Relaxed point defects in Hf5O2N5 (C2/m)

Each is one defect in a periodic cell, named by the atoms that it adds and removes. Nearby atoms may have rearranged, and its site needn't be the most stable one. Unless it was free, the lattice is the bulk crystal's, which may come from another functional.

One interstitial O atom (Hf30N30O13), relaxed in r2SCAN with the lattice free:
73
Lattice="0 -9.2316 0 -2.7906 4.6158 -8.7694 10.4381 0 0.0094" pbc="T T T"
Hf 7.646 -1.538 -8.753
Hf 2.447 -0.002 -8.754
Hf 7.646 1.535 -8.753
Hf 2.463 -3.068 -8.726
Hf 2.463 3.065 -8.726
N 3.928 -4.618 -8.282
N -1.286 -3.078 -8.334
N 3.899 -1.517 -8.251
N -1.283 -0.002 -8.309
N 3.899 1.513 -8.251
N -1.286 3.074 -8.334
Hf -0.152 -4.618 -7.117
Hf 5.111 -3.063 -7.051
Hf -0.14 -1.538 -7.097
Hf 5.059 -0.002 -7.061
Hf -0.14 1.534 -7.097
Hf 5.111 3.059 -7.051
O 6.681 -4.618 -6.957
O 1.43 -3.079 -6.891
O 6.649 -1.506 -6.894
O 1.433 -0.002 -6.884
O 6.649 1.502 -6.894
O 1.43 3.075 -6.891
N -1.169 -6.14 -5.713
N 3.994 -4.618 -5.67
N -1.169 -3.095 -5.713
N 4.016 -1.536 -5.658
N -1.18 -0.002 -5.683
N 4.016 1.532 -5.658
Hf 7.78 -4.618 -5.118
Hf 7.819 -1.545 -5.067
Hf 7.819 1.542 -5.067
Hf 2.569 -6.156 -5.045
Hf 2.569 -3.079 -5.045
Hf 2.588 -0.002 -5.033
N 6.356 -6.137 -4.532
N 6.356 -3.099 -4.532
N 1.203 -4.618 -4.39
N 1.185 -1.539 -4.387
N 6.415 -0.002 -4.425
N 1.185 1.535 -4.387
Hf -0.182 -6.143 -3.715
Hf 5.067 -4.618 -3.743
Hf -0.182 -3.092 -3.715
Hf 5.094 -1.54 -3.739
Hf -0.15 -0.002 -3.712
Hf 5.094 1.536 -3.739
N 8.678 -7.497 -3.182
N 8.678 -1.738 -3.182
N 3.616 -6.152 -3.093
N 8.808 -4.618 -3.105
N 3.616 -3.083 -3.093
N 3.702 -0.002 -3.126
O 6.203 -7.669 -1.854
O 1.01 -6.161 -1.87
O 6.216 -4.618 -1.879
O 1.01 -3.074 -1.87
O 6.203 -1.566 -1.854
O 1.407 -0.002 -1.863
O 9.69 -0.002 -1.876
Hf 2.668 -7.681 -1.653
Hf 2.584 -4.618 -1.655
Hf 2.668 -1.554 -1.653
Hf 7.812 -6.149 -1.639
Hf 7.812 -3.086 -1.639
Hf 7.749 -0.002 -1.579
N 8.953 -4.618 -0.467
N 3.739 -6.143 -0.431
N 3.739 -3.092 -0.431
N 3.798 -0.002 -0.443
N 8.845 -7.581 -0.333
N 8.845 -1.654 -0.333
Hf 0.032 -0.002 -0.113
